Relaxed surfaces of LiReO3 (Im-3)

Miller indices refer to the conventional cell with roughly a = 7.4 Å. A slab's termination, or an adsorbate's site, needn't be the most stable one. Unless it was free, the lattice is the bulk crystal's, which may come from another functional.

A (301) slab (16 Li, 48 O and 16 Re atoms), relaxed in RPBE with the first 36 atoms held:
80
Lattice="7.5631 0 0 3.7815 11.9591 0 0 0 23.5686" pbc="T T F"
Li 3.782 4.784 9.829
Li 7.563 4.784 9.829
Re 5.672 10.764 9.829
Re 9.454 10.764 9.829
O 3.782 10.32 10.006
O 6.038 6.87 10.524
O 9.088 6.87 10.524
O 3.782 2.143 10.617
O 1.583 0.483 10.773
O 5.98 0.483 10.773
Re 1.891 2.392 11.025
Re 5.672 2.392 11.025
Li 3.782 8.372 11.025
Li 7.563 8.372 11.025
O 2.199 4.302 11.276
O 5.365 4.302 11.276
O 7.563 2.641 11.433
O 6.038 9.874 11.525
O 9.088 9.874 11.525
O 3.782 6.424 12.043
Li 0 0 12.22
Li 3.782 0 12.22
Re 1.891 5.98 12.22
Re 5.672 5.98 12.22
O 7.563 5.536 12.398
O 2.256 2.086 12.916
O 5.307 2.086 12.916
O 3.782 9.319 13.008
O 5.98 7.658 13.165
O 9.146 7.658 13.165
Li 3.782 3.588 13.416
Li 7.563 3.588 13.416
Re 5.672 9.568 13.416
Re 9.454 9.568 13.416
O 5.365 11.477 13.668
O 9.762 11.477 13.668
O 2.155 5.822 6.67
O 5.408 5.822 6.67
O 7.563 3.987 7.302
Li 3.782 10.747 7.727
O 3.782 3.772 7.8
Re 1.866 4.302 7.787
Re 5.697 4.302 7.787
Li 7.563 8.775 7.937
O 7.563 6.857 8.308
O 5.247 11.778 8.302
O 9.879 11.778 8.302
Li 7.563 1.304 8.617
Re 5.688 6.426 8.615
Re 9.438 6.426 8.615
Li 3.782 1.118 8.845
O 6.018 9.25 8.847
O 9.108 9.25 8.847
O 3.782 6.693 8.954
O 1.571 2.816 9.114
O 5.992 2.816 9.114
O 7.563 11.284 9.779
O 7.563 9.873 13.756
O 2.214 5.034 13.902
O 5.35 5.034 13.902
O 7.563 1.676 14.338
Re 1.86 1.163 14.697
Re 5.703 1.163 14.697
O 3.782 0.784 14.807
Li 3.782 8.184 15.212
O 5.272 9.354 15.23
O 9.855 9.354 15.23
O 7.563 4.55 15.379
Li 7.563 10.829 15.472
O 2.126 2.878 15.565
O 5.437 2.878 15.565
Re 1.916 4.719 15.741
Re 5.647 4.719 15.741
Li 3.782 10.79 15.847
O 3.782 4.941 16.048
O 1.468 0.253 16.165
O 6.095 0.253 16.165
O 6.003 5.812 17.103
O 9.123 5.812 17.103
Li 7.563 6.489 17.681

A (301) slab (16 Li, 48 O and 16 Re atoms), relaxed in RPBE with the first 40 atoms held:
80
Lattice="7.5631 0 0 3.7815 11.9591 0 0 0 23.5686" pbc="T T F"
Li 7.563 6.489 4.637
O 6.003 5.812 5.216
O 9.123 5.812 5.216
O 1.468 0.253 6.153
O 6.095 0.253 6.153
O 3.782 4.941 6.27
Li 3.782 10.79 6.471
Re 1.916 4.719 6.578
Re 5.647 4.719 6.578
O 2.126 2.878 6.753
O 5.437 2.878 6.753
Li 7.563 10.829 6.846
O 7.563 4.55 6.94
Li 3.782 8.184 7.106
O 5.272 9.354 7.088
O 9.855 9.354 7.088
O 3.782 0.784 7.512
Re 1.86 1.163 7.621
Re 5.703 1.163 7.621
O 7.563 1.676 7.98
O 2.214 5.034 8.416
O 5.35 5.034 8.416
O 7.563 9.873 8.563
O 5.365 11.477 8.651
O 9.762 11.477 8.651
Li 3.782 3.588 8.902
Li 7.563 3.588 8.902
Re 5.672 9.568 8.902
Re 9.454 9.568 8.902
O 5.98 7.658 9.154
O 9.146 7.658 9.154
O 3.782 9.319 9.31
O 2.256 2.086 9.403
O 5.307 2.086 9.403
O 7.563 5.536 9.921
Li 0 0 10.098
Li 3.782 0 10.098
Re 1.891 5.98 10.098
Re 5.672 5.98 10.098
O 3.782 6.424 10.275
O 5.952 9.894 10.826
O 9.174 9.894 10.826
O 7.563 2.678 10.964
O 2.184 4.267 11.024
O 5.379 4.267 11.024
Li 3.782 8.554 11.189
Re 1.905 2.338 11.289
Re 5.658 2.338 11.289
O 1.592 0.464 11.493
O 5.971 0.464 11.493
O 3.782 2.131 11.641
Li 7.563 4.563 11.822
O 6.02 6.788 11.852
O 9.106 6.788 11.852
Li 7.563 8.165 11.922
Li 3.782 4.783 12.107
O 3.782 10.167 12.407
Re 5.7 10.738 12.589
Re 9.427 10.738 12.589
O 7.563 11.23 12.585
O 1.66 2.677 13.231
O 5.903 2.677 13.231
O 3.782 6.451 13.423
O 6.093 9.222 13.539
O 9.033 9.222 13.539
Li 3.782 1.868 13.635
Re 5.689 6.255 13.722
Re 9.437 6.255 13.722
Li 7.563 1.283 13.759
O 5.201 11.757 14.041
O 9.925 11.757 14.041
O 7.563 6.762 14.056
Li 3.782 10.596 14.541
O 3.782 3.587 14.634
Re 1.852 4.156 14.566
Re 5.711 4.156 14.566
Li 7.563 8.654 14.552
O 7.563 3.779 15.03
O 2.112 5.634 15.708
O 5.451 5.634 15.708

A (301) slab with H added as an adsorbate (1 H, 16 Li, 48 O and 16 Re atoms), relaxed in RPBE with the first 40 atoms held:
81
Lattice="7.5631 0 0 3.7815 11.9591 0 0 0 23.5686" pbc="T T F"
Li 7.563 6.489 4.637
O 6.003 5.812 5.216
O 9.123 5.812 5.216
O 1.468 0.253 6.153
O 6.095 0.253 6.153
O 3.782 4.941 6.27
Li 3.782 10.79 6.471
Re 1.916 4.719 6.578
Re 5.647 4.719 6.578
O 2.126 2.878 6.753
O 5.437 2.878 6.753
Li 7.563 10.829 6.846
O 7.563 4.55 6.94
Li 3.782 8.184 7.106
O 5.272 9.354 7.088
O 9.855 9.354 7.088
O 3.782 0.784 7.512
Re 1.86 1.163 7.621
Re 5.703 1.163 7.621
O 7.563 1.676 7.98
O 2.214 5.034 8.416
O 5.35 5.034 8.416
O 7.563 9.873 8.563
O 5.365 11.477 8.651
O 9.762 11.477 8.651
Li 3.782 3.588 8.902
Li 7.563 3.588 8.902
Re 5.672 9.568 8.902
Re 9.454 9.568 8.902
O 5.98 7.658 9.154
O 9.146 7.658 9.154
O 3.782 9.319 9.31
O 2.256 2.086 9.403
O 5.307 2.086 9.403
O 7.563 5.536 9.921
Li 0 0 10.098
Li 3.782 0 10.098
Re 1.891 5.98 10.098
Re 5.672 5.98 10.098
O 3.782 6.424 10.275
O 7.566 2.637 10.95
O 9.143 9.834 10.887
O 6.013 9.854 10.873
O 2.169 4.264 11.024
O 5.37 4.259 10.992
Li 3.591 8.524 11.116
Li 7.602 8.362 11.152
Re 1.905 2.331 11.282
Re 5.656 2.341 11.282
O 1.648 0.447 11.439
O 5.914 0.453 11.454
O 3.777 2.114 11.674
Li 7.62 4.542 11.838
O 6.019 6.755 11.828
O 9.108 6.805 11.825
Li 3.766 4.889 12.146
O 3.791 10.166 12.322
Re 5.688 10.706 12.65
Re 9.469 10.731 12.669
O 7.578 10.994 12.788
O 1.631 2.747 13.24
O 5.944 2.832 13.177
O 3.773 6.855 13.41
Li 3.538 2.05 13.635
Re 5.708 6.464 13.701
O 5.799 9.127 13.691
O 9.348 9.137 13.71
Li 7.635 1.298 13.793
Re 9.397 6.496 13.756
Li 3.794 8.88 13.876
O 5.25 11.838 13.949
O 9.936 11.851 13.957
O 7.549 6.953 14.101
Li 7.568 8.909 14.342
O 3.76 3.824 14.445
Re 5.702 4.316 14.423
Re 1.83 4.356 14.491
O 7.559 4.082 14.948
O 2.278 5.945 15.622
O 5.295 5.953 15.75
H 4.328 5.995 15.933

A (301) slab with H added as an adsorbate (1 H, 16 Li, 48 O and 16 Re atoms), relaxed in RPBE with the first 40 atoms held:
81
Lattice="7.5631 0 0 3.7815 11.9591 0 0 0 23.5686" pbc="T T F"
Li 7.563 6.489 4.637
O 6.003 5.812 5.216
O 9.123 5.812 5.216
O 1.468 0.253 6.153
O 6.095 0.253 6.153
O 3.782 4.941 6.27
Li 3.782 10.79 6.471
Re 1.916 4.719 6.578
Re 5.647 4.719 6.578
O 2.126 2.878 6.753
O 5.437 2.878 6.753
Li 7.563 10.829 6.846
O 7.563 4.55 6.94
Li 3.782 8.184 7.106
O 5.272 9.354 7.088
O 9.855 9.354 7.088
O 3.782 0.784 7.512
Re 1.86 1.163 7.621
Re 5.703 1.163 7.621
O 7.563 1.676 7.98
O 2.214 5.034 8.416
O 5.35 5.034 8.416
O 7.563 9.873 8.563
O 5.365 11.477 8.651
O 9.762 11.477 8.651
Li 3.782 3.588 8.902
Li 7.563 3.588 8.902
Re 5.672 9.568 8.902
Re 9.454 9.568 8.902
O 5.98 7.658 9.154
O 9.146 7.658 9.154
O 3.782 9.319 9.31
O 2.256 2.086 9.403
O 5.307 2.086 9.403
O 7.563 5.536 9.921
Li 0 0 10.098
Li 3.782 0 10.098
Re 1.891 5.98 10.098
Re 5.672 5.98 10.098
O 3.782 6.424 10.275
O 9.134 9.853 10.833
O 7.57 2.639 10.913
O 5.956 9.832 10.851
O 2.182 4.271 11.018
O 5.391 4.283 11.036
Li 4.11 8.494 11.112
Li 7.488 8.208 11.171
Re 1.924 2.338 11.3
Re 5.666 2.371 11.294
O 1.651 0.453 11.463
O 5.891 0.465 11.578
O 3.796 2.158 11.679
O 9.09 6.836 11.804
O 5.995 6.903 11.798
Li 7.623 4.487 11.865
Li 3.784 4.65 12.231
O 3.759 10.204 12.304
Re 9.386 10.716 12.511
Re 5.618 10.773 12.668
O 7.506 11.042 12.695
O 1.578 2.787 13.188
O 6.002 2.778 13.235
O 3.762 6.844 13.417
Re 9.423 6.417 13.707
Re 5.705 6.477 13.704
O 5.785 9.184 13.691
Li 7.489 1.334 13.829
Li 4.472 1.586 13.754
O 9.334 9.352 13.811
Li 3.735 8.913 13.879
O 7.583 6.929 13.994
O 5.136 11.856 13.984
O 5.861 0.108 14.172
Li 7.562 8.877 14.33
O 3.812 3.788 14.391
Re 1.856 4.277 14.459
Re 5.713 4.363 14.49
O 7.56 4.036 14.975
H 9.641 11.52 14.973
O 2.168 5.801 15.61
O 5.407 5.86 15.639

A (301) slab (16 Li, 48 O and 16 Re atoms), relaxed in RPBE with the first 40 atoms held:
80
Lattice="7.5631 0 0 3.7815 11.9591 0 0 0 23.5686" pbc="T T F"
Li 7.563 6.489 4.637
O 6.003 5.812 5.216
O 9.123 5.812 5.216
O 1.468 0.253 6.153
O 6.095 0.253 6.153
O 3.782 4.941 6.27
Li 3.782 10.79 6.471
Re 1.916 4.719 6.578
Re 5.647 4.719 6.578
O 2.126 2.878 6.753
O 5.437 2.878 6.753
Li 7.563 10.829 6.846
O 7.563 4.55 6.94
Li 3.782 8.184 7.106
O 5.272 9.354 7.088
O 9.855 9.354 7.088
O 3.782 0.784 7.512
Re 1.86 1.163 7.621
Re 5.703 1.163 7.621
O 7.563 1.676 7.98
O 2.214 5.034 8.416
O 5.35 5.034 8.416
O 7.563 9.873 8.563
O 5.365 11.477 8.651
O 9.762 11.477 8.651
Li 3.782 3.588 8.902
Li 7.563 3.588 8.902
Re 5.672 9.568 8.902
Re 9.454 9.568 8.902
O 5.98 7.658 9.154
O 9.146 7.658 9.154
O 3.782 9.319 9.31
O 2.256 2.086 9.403
O 5.307 2.086 9.403
O 7.563 5.536 9.921
Li 0 0 10.098
Li 3.782 0 10.098
Re 1.891 5.98 10.098
Re 5.672 5.98 10.098
O 3.782 6.424 10.275
O 9.138 9.841 10.881
O 6.003 9.859 10.872
O 7.563 2.633 10.987
O 2.164 4.263 11.019
O 5.397 4.262 11.017
Li 3.644 8.499 11.115
Li 7.553 8.285 11.202
Re 1.906 2.331 11.294
Re 5.658 2.33 11.292
O 1.651 0.449 11.443
O 5.912 0.445 11.442
O 3.782 2.122 11.664
Li 7.561 4.556 11.825
O 6.036 6.828 11.804
O 9.104 6.846 11.804
Li 3.781 4.896 12.128
O 3.784 10.15 12.322
Re 5.676 10.704 12.654
Re 9.459 10.711 12.663
O 7.568 10.993 12.788
O 1.663 2.735 13.235
O 5.897 2.737 13.233
O 3.785 6.83 13.385
Li 3.815 2.066 13.622
Re 5.716 6.466 13.717
Re 9.419 6.462 13.719
O 5.802 9.125 13.697
O 9.341 9.134 13.708
Li 7.573 1.307 13.813
Li 3.792 8.866 13.901
O 5.208 11.823 13.944
O 9.921 11.834 13.949
O 7.569 6.936 14.02
O 3.784 3.83 14.448
Li 7.57 8.88 14.353
Re 1.854 4.325 14.458
Re 5.715 4.329 14.459
O 7.563 4.027 14.908
O 2.156 5.892 15.599
O 5.409 5.899 15.596

A (301) slab with Cl added as an adsorbate (1 Cl, 16 Li, 48 O and 16 Re atoms), relaxed in RPBE with the first 40 atoms held:
81
Lattice="7.5631 0 0 3.7815 11.9591 0 0 0 23.5686" pbc="T T F"
Li 7.563 6.489 4.637
O 6.003 5.812 5.216
O 9.123 5.812 5.216
O 1.468 0.253 6.153
O 6.095 0.253 6.153
O 3.782 4.941 6.27
Li 3.782 10.79 6.471
Re 1.916 4.719 6.578
Re 5.647 4.719 6.578
O 2.126 2.878 6.753
O 5.437 2.878 6.753
Li 7.563 10.829 6.846
O 7.563 4.55 6.94
Li 3.782 8.184 7.106
O 5.272 9.354 7.088
O 9.855 9.354 7.088
O 3.782 0.784 7.512
Re 1.86 1.163 7.621
Re 5.703 1.163 7.621
O 7.563 1.676 7.98
O 2.214 5.034 8.416
O 5.35 5.034 8.416
O 7.563 9.873 8.563
O 5.365 11.477 8.651
O 9.762 11.477 8.651
Li 3.782 3.588 8.902
Li 7.563 3.588 8.902
Re 5.672 9.568 8.902
Re 9.454 9.568 8.902
O 5.98 7.658 9.154
O 9.146 7.658 9.154
O 3.782 9.319 9.31
O 2.256 2.086 9.403
O 5.307 2.086 9.403
O 7.563 5.536 9.921
Li 0 0 10.098
Li 3.782 0 10.098
Re 1.891 5.98 10.098
Re 5.672 5.98 10.098
O 3.782 6.424 10.275
O 7.555 2.642 10.892
O 5.986 9.836 10.874
O 9.138 9.856 10.867
O 2.18 4.273 11.008
O 5.398 4.266 11.031
Li 3.998 8.519 11.147
Li 7.498 8.286 11.246
Re 1.925 2.344 11.293
Re 5.63 2.326 11.294
O 5.874 0.439 11.434
O 1.674 0.459 11.436
O 3.773 2.177 11.609
O 5.996 6.808 11.824
O 9.117 6.808 11.813
Li 7.515 4.492 11.86
Li 3.8 4.75 12.206
O 3.793 10.213 12.326
Re 9.451 10.722 12.616
Re 5.675 10.778 12.669
O 7.56 11.036 12.75
O 5.948 2.702 13.219
O 1.532 2.79 13.151
O 3.806 6.975 13.462
Re 9.406 6.545 13.734
O 9.324 9.167 13.68
O 5.805 9.25 13.723
Re 5.697 6.445 13.776
Li 7.646 1.355 13.88
Li 3.8 8.94 13.935
O 7.526 7.033 14.02
O 5.219 11.899 13.953
O 9.879 11.871 13.952
O 3.728 3.992 14.201
Re 1.849 4.344 14.346
Li 7.555 8.936 14.392
Li 4.957 1.351 14.479
Re 5.679 4.258 14.467
O 7.601 4.159 14.808
O 2.149 5.999 15.528
O 5.397 5.89 15.591
Cl 5.396 2.602 16.372

A (301) slab with Cl added as an adsorbate (1 Cl, 16 Li, 48 O and 16 Re atoms), relaxed in RPBE with the first 40 atoms held:
81
Lattice="7.5631 0 0 3.7815 11.9591 0 0 0 23.5686" pbc="T T F"
Li 7.563 6.489 4.637
O 6.003 5.812 5.216
O 9.123 5.812 5.216
O 1.468 0.253 6.153
O 6.095 0.253 6.153
O 3.782 4.941 6.27
Li 3.782 10.79 6.471
Re 1.916 4.719 6.578
Re 5.647 4.719 6.578
O 2.126 2.878 6.753
O 5.437 2.878 6.753
Li 7.563 10.829 6.846
O 7.563 4.55 6.94
Li 3.782 8.184 7.106
O 5.272 9.354 7.088
O 9.855 9.354 7.088
O 3.782 0.784 7.512
Re 1.86 1.163 7.621
Re 5.703 1.163 7.621
O 7.563 1.676 7.98
O 2.214 5.034 8.416
O 5.35 5.034 8.416
O 7.563 9.873 8.563
O 5.365 11.477 8.651
O 9.762 11.477 8.651
Li 3.782 3.588 8.902
Li 7.563 3.588 8.902
Re 5.672 9.568 8.902
Re 9.454 9.568 8.902
O 5.98 7.658 9.154
O 9.146 7.658 9.154
O 3.782 9.319 9.31
O 2.256 2.086 9.403
O 5.307 2.086 9.403
O 7.563 5.536 9.921
Li 0 0 10.098
Li 3.782 0 10.098
Re 1.891 5.98 10.098
Re 5.672 5.98 10.098
O 3.782 6.424 10.275
O 5.929 9.91 10.836
O 9.192 9.953 10.778
O 7.562 2.712 10.885
O 2.213 4.26 10.98
O 5.353 4.283 11.014
Li 4.008 8.566 11.196
Re 1.899 2.357 11.266
Re 5.654 2.372 11.281
O 1.558 0.501 11.504
O 5.995 0.494 11.496
O 3.775 2.153 11.636
O 5.985 6.838 11.838
Li 7.74 4.556 11.895
O 9.094 6.592 11.925
Li 7.617 8.073 12.164
Li 3.718 4.596 12.316
O 3.788 10.191 12.424
O 7.557 11.338 12.524
Re 5.709 10.763 12.602
Re 9.431 10.776 12.561
O 6.017 2.696 13.174
O 1.565 2.766 13.206
O 8.914 9.24 13.354
O 3.792 6.538 13.491
Li 3.439 1.759 13.609
O 6.164 9.308 13.576
Li 7.583 1.378 13.745
Re 5.685 6.273 13.69
Re 9.456 6.361 13.877
O 7.518 6.817 14.041
O 5.215 11.82 14.035
O 9.904 11.722 14.053
O 3.802 3.624 14.255
Re 5.74 4.171 14.496
Li 3.803 10.656 14.632
Re 1.899 4.162 14.704
Li 7.712 8.652 14.75
O 7.518 3.82 15.017
O 5.391 5.547 15.691
Cl 9.718 7.478 15.979
O 2.235 4.301 16.387

A (301) slab (16 Li, 48 O and 16 Re atoms), relaxed in RPBE with the first 40 atoms held:
80
Lattice="7.5631 0 0 3.7815 11.9591 0 0 0 23.5686" pbc="T T F"
Li 7.563 6.489 4.637
O 6.003 5.812 5.216
O 9.123 5.812 5.216
O 1.468 0.253 6.153
O 6.095 0.253 6.153
O 3.782 4.941 6.27
Li 3.782 10.79 6.471
Re 1.916 4.719 6.578
Re 5.647 4.719 6.578
O 2.126 2.878 6.753
O 5.437 2.878 6.753
Li 7.563 10.829 6.846
O 7.563 4.55 6.94
Li 3.782 8.184 7.106
O 5.272 9.354 7.088
O 9.855 9.354 7.088
O 3.782 0.784 7.512
Re 1.86 1.163 7.621
Re 5.703 1.163 7.621
O 7.563 1.676 7.98
O 2.214 5.034 8.416
O 5.35 5.034 8.416
O 7.563 9.873 8.563
O 5.365 11.477 8.651
O 9.762 11.477 8.651
Li 3.782 3.588 8.902
Li 7.563 3.588 8.902
Re 5.672 9.568 8.902
Re 9.454 9.568 8.902
O 5.98 7.658 9.154
O 9.146 7.658 9.154
O 3.782 9.319 9.31
O 2.256 2.086 9.403
O 5.307 2.086 9.403
O 7.563 5.536 9.921
Li 0 0 10.098
Li 3.782 0 10.098
Re 1.891 5.98 10.098
Re 5.672 5.98 10.098
O 3.782 6.424 10.275
O 5.948 9.89 10.834
O 9.18 9.911 10.815
O 7.557 2.692 10.881
O 2.197 4.268 11.009
O 5.361 4.277 11.016
Li 3.952 8.582 11.19
Re 1.898 2.356 11.261
Re 5.652 2.358 11.283
O 1.597 0.488 11.497
O 5.973 0.484 11.497
O 3.773 2.154 11.653
Li 7.605 4.503 11.844
O 9.079 6.71 11.873
O 6.009 6.814 11.858
Li 7.558 8.223 11.924
Li 3.754 4.555 12.303
O 3.793 10.212 12.412
Re 5.709 10.775 12.583
Re 9.441 10.768 12.583
O 7.572 11.272 12.563
O 1.56 2.745 13.213
O 6.014 2.728 13.17
O 3.765 6.529 13.499
O 9.008 9.241 13.488
Li 3.381 1.728 13.629
O 6.087 9.272 13.561
Re 5.679 6.285 13.722
Re 9.418 6.309 13.734
Li 7.563 1.379 13.757
O 5.255 11.841 14.037
O 9.933 11.766 14.047
O 7.564 6.829 14.16
O 3.796 3.602 14.315
Re 5.725 4.177 14.516
Re 1.868 4.161 14.647
Li 7.56 8.72 14.562
Li 3.84 10.703 14.567
O 7.507 3.796 15.04
O 5.381 5.545 15.733
O 2.195 4.676 16.273
